Relaxed point defects in Ag2GeO3 (P212121)

Each is one defect in a periodic cell, named by the atoms that it adds and removes. Nearby atoms may have rearranged, and its site needn't be the most stable one. Unless it was free, the lattice is the bulk crystal's, which may come from another functional.

Ge in place of one O atom (Ag32Ge17O47, charge +2), loosely relaxed in r2SCAN:
96
Lattice="9.3054 6.9873 0 9.3054 -6.9873 0 0 6.9873 -10.5697" pbc="T T T"
O 12.46 4.111 -10.205
O 7.747 4.116 -10.123
O 12.813 8.26 -10.114
O 12.241 11.189 -10.133
O 3.388 8.153 -9.971
Ge 6.969 2.57 -9.915
Ge 11.604 2.614 -9.934
Ag 1.586 6.057 -9.869
O 8.1 8.214 -9.864
Ge 11.607 9.565 -9.931
O 7.761 11.108 -9.913
O 8.115 1.171 -9.849
Ge 6.889 9.528 -9.769
Ag 11.369 6.086 -9.392
Ag 15.665 6.214 -9.391
Ag 6.538 6.06 -9.303
Ge 8.937 11.785 -8.546
O 6.039 2.533 -8.407
O 10.823 2.585 -8.357
O 11.05 9.109 -8.322
O 5.994 9.494 -8.266
Ag 9.29 4.208 -8.221
Ag 4.539 4.283 -8.2
Ag 13.828 4.26 -8.173
Ag 9.477 7.293 -7.853
Ag 4.612 7.616 -7.786
Ag 14.01 7.774 -7.813
Ag 9.374 0.873 -7.715
O 3.036 5.94 -7.72
O 7.821 5.843 -7.588
O 17.017 5.91 -7.644
O 12.549 6.068 -7.532
Ag 9.502 9.888 -7.025
Ag 12.072 2.632 -6.604
Ag 7.377 2.664 -6.648
Ag 2.956 2.523 -6.545
Ag 16.308 2.605 -6.315
Ge 11.674 -0.878 -6.102
Ge 6.976 -0.865 -5.987
O 5.863 4.624 -5.954
Ge 7.016 6.003 -6.031
Ge 11.69 6.142 -5.989
O 10.803 0.626 -5.868
O 1.212 4.734 -5.861
O 10.569 4.731 -5.944
O 15.144 4.751 -5.913
O 6.155 7.509 -5.857
O 6.226 0.686 -5.837
O 10.823 7.65 -5.737
O 8.566 2.936 -4.866
O 13.224 2.941 -4.853
O 12.868 -1.102 -4.761
O 17.852 3.003 -4.79
O 8.205 -1.065 -4.708
O 3.859 2.951 -4.701
O 8.218 5.838 -4.706
Ge 4.689 4.484 -4.6
Ge 9.382 4.459 -4.623
O 12.844 5.883 -4.628
Ge 9.355 -2.436 -4.508
Ge 13.98 4.482 -4.547
Ag 14.395 0.947 -4.077
Ag 5.086 0.958 -4.009
Ag 9.709 0.987 -4.024
Ag 9.725 7.884 -3.91
O 5.601 4.599 -3.093
O 10.2 4.577 -3.05
O 10.188 -2.344 -2.975
O 14.852 4.546 -3.02
Ag 7.058 2.857 -2.883
Ag 11.679 2.853 -2.909
Ag 16.439 2.717 -2.833
Ag 2.348 2.812 -2.827
Ag 11.582 -0.607 -2.474
Ag 6.985 6.315 -2.486
Ag 6.911 -0.677 -2.407
O 13.063 1.13 -2.393
Ag 11.56 6.31 -2.386
O 3.764 1.016 -2.253
O 8.378 1.105 -2.241
O 17.858 0.857 -2.106
Ag 13.559 -2.562 -1.41
Ag 8.894 -2.542 -1.277
Ag 13.53 4.445 -1.286
Ag 8.98 4.563 -1.211
Ge 13.957 1.002 -0.883
O 15.176 2.325 -0.767
O 14.685 -0.568 -0.659
Ge 4.609 0.954 -0.707
Ge 9.223 0.976 -0.699
O 10.388 -4.685 -0.645
O 5.784 2.345 -0.594
O 10.313 2.417 -0.595
Ge 9.417 -6.25 -0.538
O 5.412 -0.578 -0.478
O 10.087 -0.522 -0.494

Ge in place of one O atom (Ag32Ge17O47, charge +4), relaxed in r2SCAN:
96
Lattice="9.3054 6.9873 0 9.3054 -6.9873 0 0 6.9873 -10.5697" pbc="T T T"
O 11.473 10.898 -10.562
O 7.76 4.13 -10.055
O 12.403 4.154 -10.143
O 8.496 8.552 -10.116
Ge 7.035 9.61 -10.067
Ge 9.782 11.74 -10.114
O 8.065 1.2 -9.902
Ge 6.918 2.608 -9.865
Ge 11.619 2.625 -9.866
O 3.529 8.258 -9.886
O 12.681 8.287 -9.916
Ag 11.246 6.154 -9.353
Ag 6.53 6.11 -9.261
Ag 15.856 6.086 -9.254
Ge 12.138 9.847 -9.224
Ag 2.156 6.531 -9.038
O 6.305 9.596 -8.47
O 10.774 2.413 -8.331
O 6.058 2.493 -8.313
Ag 9.256 4.228 -8.204
Ag 13.928 4.176 -8.182
O 10.826 9.425 -8.104
Ag 4.595 4.081 -7.869
Ag 9.344 7.753 -7.856
Ag 4.818 7.863 -7.658
Ag 9.332 11.182 -7.746
Ag 9.302 0.742 -7.566
O 12.528 5.953 -7.626
O 7.85 6.074 -7.579
Ag 14.085 7.605 -7.63
O 17.14 5.901 -7.503
O 3.372 5.862 -7.39
Ag 7.36 2.557 -6.582
Ag 12.042 2.554 -6.59
Ag 7.405 9.549 -6.607
Ag 2.794 2.445 -6.34
O 10.511 4.64 -6.096
Ge 11.673 6.027 -6.085
O 5.869 4.714 -5.958
Ge 7.046 6.109 -6.003
Ge 6.988 -1.037 -5.943
Ge 11.764 -0.99 -5.868
O 15.149 4.554 -5.874
O 1.316 4.591 -5.783
O 10.83 7.537 -5.813
O 6.216 0.518 -5.703
O 10.913 0.528 -5.748
O 6.213 7.619 -5.71
O 8.572 2.819 -4.865
O 17.834 2.824 -4.812
O 13.013 2.839 -4.735
O 4.037 2.854 -4.693
Ge 9.382 4.362 -4.739
O 12.816 5.749 -4.723
O 8.229 5.751 -4.697
O 8.21 -1.267 -4.636
Ge 13.918 4.32 -4.565
Ge 9.359 -2.655 -4.506
O 12.91 -1.225 -4.503
Ge 4.808 4.415 -4.514
Ag 9.605 0.736 -4.067
Ag 4.955 0.704 -3.994
Ag 14.306 0.97 -3.973
Ag 9.708 7.866 -4.022
O 10.258 4.429 -3.179
Ag 6.874 2.48 -3.133
O 14.718 4.433 -2.989
O 5.719 4.499 -3.008
O 10.172 -2.566 -2.946
Ag 2.43 2.746 -2.827
Ag 16.324 2.76 -2.846
Ag 11.52 6.25 -2.589
Ag 6.786 -0.897 -2.453
Ag 11.275 2.438 -2.527
Ag 6.831 6.399 -2.454
Ag 11.629 -0.8 -2.404
O 8.218 0.748 -2.355
O 3.717 0.906 -2.213
O 17.755 0.96 -2.231
O 13.023 1.093 -2.206
Ag 8.655 4.197 -1.83
Ag 13.665 -2.613 -1.286
Ag 13.291 4.361 -1.275
Ag 8.901 -2.569 -1.234
Ge 9.375 0.964 -1.021
O 5.872 2.118 -0.763
Ge 9.233 -6.016 -0.669
Ge 4.614 0.832 -0.694
Ge 13.879 0.994 -0.666
O 10.457 -4.72 -0.634
O 15.009 2.412 -0.605
O 10.1 -0.563 -0.544
O 5.27 -0.76 -0.373
O 14.687 -0.531 -0.432
O 10.131 6.42 -0.333
O 7.593 4.24 -0.021

Ge in place of one O atom (Ag32Ge17O47, charge -2), loosely relaxed in r2SCAN:
96
Lattice="9.3054 6.9873 0 9.3054 -6.9873 0 0 6.9873 -10.5697" pbc="T T T"
O 12.375 4.105 -10.185
O 7.599 4.162 -10.153
O 12.655 8.084 -9.965
O 3.35 8.184 -9.995
O 12.33 11.016 -9.987
O 7.969 1.289 -9.925
Ge 6.795 2.635 -9.908
Ge 11.533 2.6 -9.926
O 7.975 8.079 -9.839
Ge 11.527 9.486 -9.801
Ge 6.86 9.487 -9.746
O 7.646 11.036 -9.747
Ag 6.375 6.064 -9.351
Ag 11.217 6.056 -9.304
Ag 1.904 6.118 -9.152
Ag 15.915 6.135 -9.188
O 10.73 2.52 -8.361
O 5.991 2.508 -8.343
Ag 9.191 4.254 -8.297
Ag 4.486 4.203 -8.152
Ag 13.91 4.212 -8.192
O 10.724 9.348 -8.232
O 5.949 9.363 -8.24
Ag 9.295 11.158 -8.06
Ag 9.399 0.816 -7.68
O 7.755 5.98 -7.679
Ag 9.356 7.6 -7.667
Ag 4.668 7.658 -7.658
Ag 14.051 7.732 -7.689
O 12.633 6.006 -7.646
O 7.991 -0.933 -7.498
O 3.226 6.004 -7.455
Ag 7.383 2.639 -6.72
Ag 2.754 2.55 -6.559
Ag 12.065 2.597 -6.634
Ag 7.385 9.53 -6.576
O 10.568 4.692 -6.228
Ge 7.039 6.044 -6.071
Ge 11.761 6.035 -6.105
Ge 7.11 -0.876 -5.976
O 5.85 4.686 -5.981
O 15.313 4.691 -5.985
Ge 11.69 -0.875 -5.909
O 1.255 4.703 -5.909
O 10.939 7.545 -5.81
O 6.304 0.647 -5.732
O 10.899 0.651 -5.651
O 6.266 7.575 -5.748
O 8.628 2.896 -5.083
O 13.415 2.785 -4.997
O 17.916 2.868 -4.852
O 8.297 5.777 -4.851
O 3.928 2.882 -4.842
O 12.967 5.737 -4.813
Ge 9.512 4.395 -4.746
Ge 14.109 4.352 -4.678
Ge 9.374 -2.578 -4.588
O 8.256 -1.17 -4.62
O 12.867 -1.198 -4.593
Ge 4.731 4.41 -4.602
Ag 5.203 1.007 -3.973
Ag 9.686 7.864 -4.028
Ag 14.501 0.787 -3.938
Ag 9.662 0.979 -3.898
O 14.882 4.447 -3.097
O 5.582 4.481 -3.071
O 10.186 -2.48 -3.03
Ag 11.855 2.51 -2.956
Ag 2.366 2.84 -2.918
Ag 16.33 2.758 -2.839
Ag 7.537 3.121 -2.836
Ge 10.496 4.526 -2.625
Ag 11.686 6.667 -2.604
Ag 6.842 -0.785 -2.42
Ag 11.499 -0.728 -2.355
Ag 7.136 6.059 -2.443
O 13.149 0.81 -2.266
O 3.866 1.27 -2.3
O 8.275 0.936 -2.165
O 17.649 1.026 -2.222
Ag 13.113 4.537 -1.498
Ag 13.58 -2.577 -1.351
Ag 8.816 -2.594 -1.328
Ag 8.864 4.449 -0.9
Ge 9.163 -6.037 -0.661
O 10.323 -4.644 -0.661
Ge 13.897 0.856 -0.671
Ge 4.572 0.964 -0.714
O 5.19 -0.66 -0.55
Ge 9.138 0.856 -0.632
O 5.761 2.303 -0.572
O 14.908 2.345 -0.645
O 10.271 2.23 -0.475
O 9.959 -0.675 -0.435
O 14.751 -0.631 -0.381
O 9.891 6.445 -0.163

Ge in place of one O atom (Ag32Ge17O47, charge +3, atomic moments summing to 0.9 μB), loosely relaxed in r2SCAN:
96
Lattice="9.3054 6.9873 0 9.3054 -6.9873 0 0 6.9873 -10.5697" pbc="T T T"
O 12.397 4.16 -10.148
O 8.417 8.463 -10.072
Ge 7.01 9.579 -10.055
Ge 9.832 11.734 -10.142
O 7.758 4.125 -10.037
O 12.672 8.26 -9.953
O 8.082 1.2 -9.915
Ge 11.604 2.634 -9.88
O 3.496 8.258 -9.896
Ge 6.928 2.598 -9.848
Ag 11.224 6.141 -9.363
Ag 6.496 6.098 -9.258
Ag 15.877 6.071 -9.269
Ge 12.162 9.82 -9.224
Ag 2.16 6.519 -9.019
O 6.273 9.583 -8.457
O 10.75 2.424 -8.35
O 6.09 2.462 -8.29
Ag 9.243 4.244 -8.204
Ag 13.924 4.18 -8.188
O 10.814 9.364 -8.145
Ag 4.588 4.078 -7.866
Ag 9.33 7.739 -7.877
Ag 9.354 11.163 -7.751
Ag 9.313 0.749 -7.562
O 12.53 5.966 -7.64
O 7.832 6.082 -7.573
Ag 14.088 7.61 -7.648
Ag 4.809 7.869 -7.646
O 17.167 5.915 -7.521
O 3.389 5.916 -7.358
Ag 7.386 2.573 -6.566
Ag 12.028 2.563 -6.621
Ag 7.405 9.56 -6.61
Ag 2.782 2.438 -6.361
O 10.502 4.655 -6.101
Ge 11.678 6.029 -6.097
Ge 7.017 -1.006 -5.963
O 5.856 4.729 -5.951
Ge 7.037 6.119 -5.993
O 15.184 4.584 -5.901
Ge 11.767 -0.961 -5.846
O 1.335 4.603 -5.791
O 10.837 7.539 -5.818
O 6.234 0.538 -5.716
O 10.89 0.54 -5.717
O 6.224 7.635 -5.696
O 8.585 2.842 -4.846
O 13.108 2.811 -4.843
O 17.847 2.837 -4.822
O 8.236 -1.25 -4.659
O 4.023 2.866 -4.705
Ge 9.392 4.387 -4.721
O 12.83 5.737 -4.749
O 8.226 5.766 -4.696
Ge 13.943 4.315 -4.611
Ge 9.374 -2.642 -4.518
O 12.897 -1.218 -4.469
Ge 4.799 4.423 -4.508
Ag 4.957 0.719 -4.007
Ag 9.59 0.746 -4.016
Ag 14.333 0.972 -3.956
Ag 9.717 7.881 -4.023
O 10.268 4.487 -3.175
Ag 6.894 2.473 -3.089
O 10.176 -2.551 -2.956
O 14.716 4.416 -3.019
O 5.725 4.48 -3.011
Ag 2.437 2.773 -2.841
Ag 16.341 2.768 -2.844
Ag 11.534 6.262 -2.604
Ag 6.759 -0.924 -2.438
Ag 6.855 6.372 -2.45
Ag 11.617 -0.762 -2.345
O 8.167 0.712 -2.318
Ag 11.139 2.388 -2.305
O 3.705 0.915 -2.226
O 17.76 0.962 -2.232
O 13.058 1.117 -2.223
Ag 8.693 4.161 -1.798
Ag 13.671 -2.611 -1.287
Ag 13.27 4.337 -1.329
Ag 8.877 -2.559 -1.244
Ge 9.364 0.981 -1.002
Ge 9.257 -6.013 -0.677
O 10.449 -4.685 -0.657
Ge 4.582 0.819 -0.698
Ge 13.896 0.987 -0.681
O 5.825 2.115 -0.745
O 15.016 2.411 -0.584
O 10.063 -0.582 -0.541
O 5.222 -0.777 -0.368
O 14.708 -0.535 -0.44
O 10.189 6.456 -0.333
O 11.491 3.852 -0.034
O 7.576 4.194 -0.02

Ge in place of one O atom (Ag32Ge17O47, charge -1, atomic moments summing to 0.8 μB), loosely relaxed in r2SCAN:
96
Lattice="9.3054 6.9873 0 9.3054 -6.9873 0 0 6.9873 -10.5697" pbc="T T T"
O 12.394 4.103 -10.158
O 7.61 4.161 -10.161
O 7.977 1.277 -9.96
O 12.679 8.087 -9.953
O 3.354 8.177 -9.997
O 12.338 11.017 -9.989
Ge 6.807 2.632 -9.925
Ge 11.544 2.6 -9.917
O 8 8.092 -9.868
Ge 11.542 9.482 -9.806
Ge 6.862 9.479 -9.741
O 7.635 11.036 -9.73
Ag 6.386 6.066 -9.359
Ag 11.222 6.06 -9.3
Ag 1.901 6.113 -9.163
Ag 15.906 6.141 -9.187
O 6.003 2.507 -8.361
O 10.725 2.502 -8.361
Ag 9.188 4.254 -8.3
O 10.716 9.339 -8.251
Ag 13.91 4.213 -8.18
O 5.958 9.344 -8.233
Ag 4.492 4.208 -8.146
Ag 9.295 11.159 -8.052
Ag 9.394 0.804 -7.693
O 7.753 5.995 -7.673
Ag 9.351 7.604 -7.681
Ag 4.66 7.652 -7.665
Ag 14.054 7.742 -7.682
O 12.619 6.027 -7.625
O 7.984 -0.936 -7.496
O 3.207 6.008 -7.451
Ag 7.38 2.629 -6.725
Ag 2.739 2.547 -6.566
Ag 12.055 2.593 -6.633
Ag 7.385 9.525 -6.566
O 10.555 4.695 -6.221
Ge 11.744 6.044 -6.092
Ge 7.021 6.05 -6.072
Ge 7.101 -0.887 -5.974
O 5.844 4.682 -5.985
O 15.29 4.684 -5.974
Ge 11.685 -0.882 -5.898
O 1.248 4.698 -5.904
O 10.915 7.548 -5.752
O 6.304 0.641 -5.729
O 6.248 7.579 -5.734
O 10.904 0.651 -5.624
O 8.622 2.871 -5.076
O 13.332 2.826 -4.935
O 17.922 2.844 -4.841
O 3.918 2.877 -4.847
Ge 9.477 4.384 -4.764
O 8.279 5.773 -4.846
O 12.943 5.76 -4.787
Ge 14.091 4.375 -4.657
Ge 9.371 -2.594 -4.584
O 8.245 -1.191 -4.617
O 12.866 -1.204 -4.587
Ge 4.727 4.402 -4.605
Ag 5.218 1.025 -3.971
Ag 9.694 7.844 -4.011
Ag 14.471 0.793 -3.936
Ag 9.671 0.928 -3.903
O 5.582 4.478 -3.074
O 14.867 4.462 -3.079
O 10.186 -2.492 -3.027
Ag 11.857 2.549 -2.968
Ag 16.325 2.758 -2.854
Ag 2.39 2.857 -2.902
Ag 7.501 3.11 -2.841
Ge 10.414 4.542 -2.603
Ag 11.729 6.62 -2.639
Ag 7.099 6.097 -2.459
Ag 6.855 -0.767 -2.418
Ag 11.527 -0.766 -2.342
O 13.122 0.832 -2.257
O 17.7 1.022 -2.255
O 3.864 1.257 -2.304
O 8.326 0.953 -2.195
Ag 13.135 4.547 -1.47
Ag 8.819 -2.592 -1.332
Ag 13.601 -2.584 -1.329
Ag 8.811 4.47 -0.875
Ge 9.192 -6.02 -0.676
O 10.344 -4.627 -0.667
Ge 13.903 0.859 -0.675
Ge 4.576 0.964 -0.716
O 14.922 2.345 -0.667
O 5.199 -0.661 -0.565
Ge 9.17 0.863 -0.648
O 5.768 2.298 -0.574
O 10.331 2.224 -0.532
O 9.976 -0.673 -0.44
O 14.766 -0.625 -0.401
O 9.96 6.462 -0.238

Ge in place of one Ag atom (Ag31Ge17O48, charge +1), loosely relaxed in r2SCAN:
96
Lattice="9.3054 6.9873 0 9.3054 -6.9873 0 0 6.9873 -10.5697" pbc="T T T"
O 7.709 4.107 -10.109
O 12.336 4.099 -10.117
O 7.691 11.094 -10.108
O 12.384 11.091 -10.088
O 8.021 8.172 -10.047
O 12.682 8.163 -9.958
O 8.04 1.184 -9.933
Ge 11.544 2.561 -9.886
O 3.382 8.153 -9.928
Ge 6.884 9.567 -9.875
Ge 11.55 9.564 -9.89
Ge 6.899 2.582 -9.846
Ag 1.882 6.081 -9.258
Ag 6.566 6.074 -9.259
Ag 11.187 6.101 -9.318
Ag 15.878 6.101 -9.237
O 10.692 9.457 -8.352
O 6.103 2.503 -8.273
O 10.728 2.462 -8.316
O 6.069 9.443 -8.313
Ag 4.542 4.245 -8.157
Ag 9.241 4.18 -8.179
Ag 13.9 4.246 -8.199
Ag 9.204 11.191 -8.16
Ag 9.367 0.718 -7.775
Ag 4.739 7.687 -7.669
Ag 9.339 7.7 -7.737
Ag 14.038 7.743 -7.704
O 12.538 6.017 -7.57
O 7.909 5.913 -7.529
O 17.209 5.999 -7.506
O 3.133 6.091 -7.474
Ag 2.701 2.58 -6.621
Ag 12.084 2.601 -6.63
Ag 7.378 9.561 -6.577
Ag 7.476 2.53 -6.511
Ge 7.073 -0.889 -5.952
O 5.849 4.615 -5.974
Ge 7.056 5.963 -5.986
Ge 11.717 6.098 -6.011
Ge 11.615 -0.93 -5.923
O 1.199 4.652 -5.91
O 10.596 4.673 -5.948
O 15.229 4.708 -5.922
O 10.839 7.584 -5.755
O 6.274 0.646 -5.706
O 6.318 7.515 -5.703
O 10.653 0.535 -5.583
O 13.241 2.891 -4.865
O 9.004 2.625 -4.834
O 3.842 2.875 -4.845
O 17.817 2.89 -4.796
O 12.884 5.82 -4.671
Ge 9.334 -2.578 -4.558
O 12.846 -1.182 -4.639
O 8.238 -1.142 -4.601
Ge 9.503 4.341 -4.579
Ge 4.679 4.387 -4.618
Ge 14.039 4.43 -4.605
O 8.158 5.505 -4.63
Ag 5.053 0.921 -3.978
Ag 14.419 0.879 -3.983
Ag 9.681 7.869 -3.992
Ge 10.082 1.313 -3.927
O 5.543 4.457 -3.077
O 10.2 -2.479 -3.025
O 10.259 4.492 -3.003
O 14.835 4.522 -3.032
Ag 2.367 2.769 -2.863
Ag 6.979 2.76 -2.783
Ag 16.326 2.774 -2.842
Ag 11.87 2.861 -2.807
Ag 11.586 -0.75 -2.372
Ag 6.918 -0.671 -2.428
O 8.491 1.112 -2.433
Ag 6.888 6.231 -2.408
Ag 11.558 6.296 -2.411
O 13.107 0.988 -2.259
O 17.681 0.978 -2.258
O 3.734 1.022 -2.245
Ag 8.864 -2.589 -1.305
Ag 13.532 -2.593 -1.309
Ag 8.867 4.422 -1.3
Ag 13.57 4.446 -1.264
Ge 9.226 0.97 -0.792
Ge 9.208 -6.084 -0.704
Ge 4.564 0.926 -0.69
Ge 13.902 0.906 -0.686
O 10.377 2.355 -0.672
O 10.359 -4.693 -0.642
O 5.678 2.344 -0.621
O 15.027 2.313 -0.61
O 5.432 -0.574 -0.476
O 10.021 -0.56 -0.545
O 10.022 6.365 -0.455
O 14.696 -0.627 -0.43
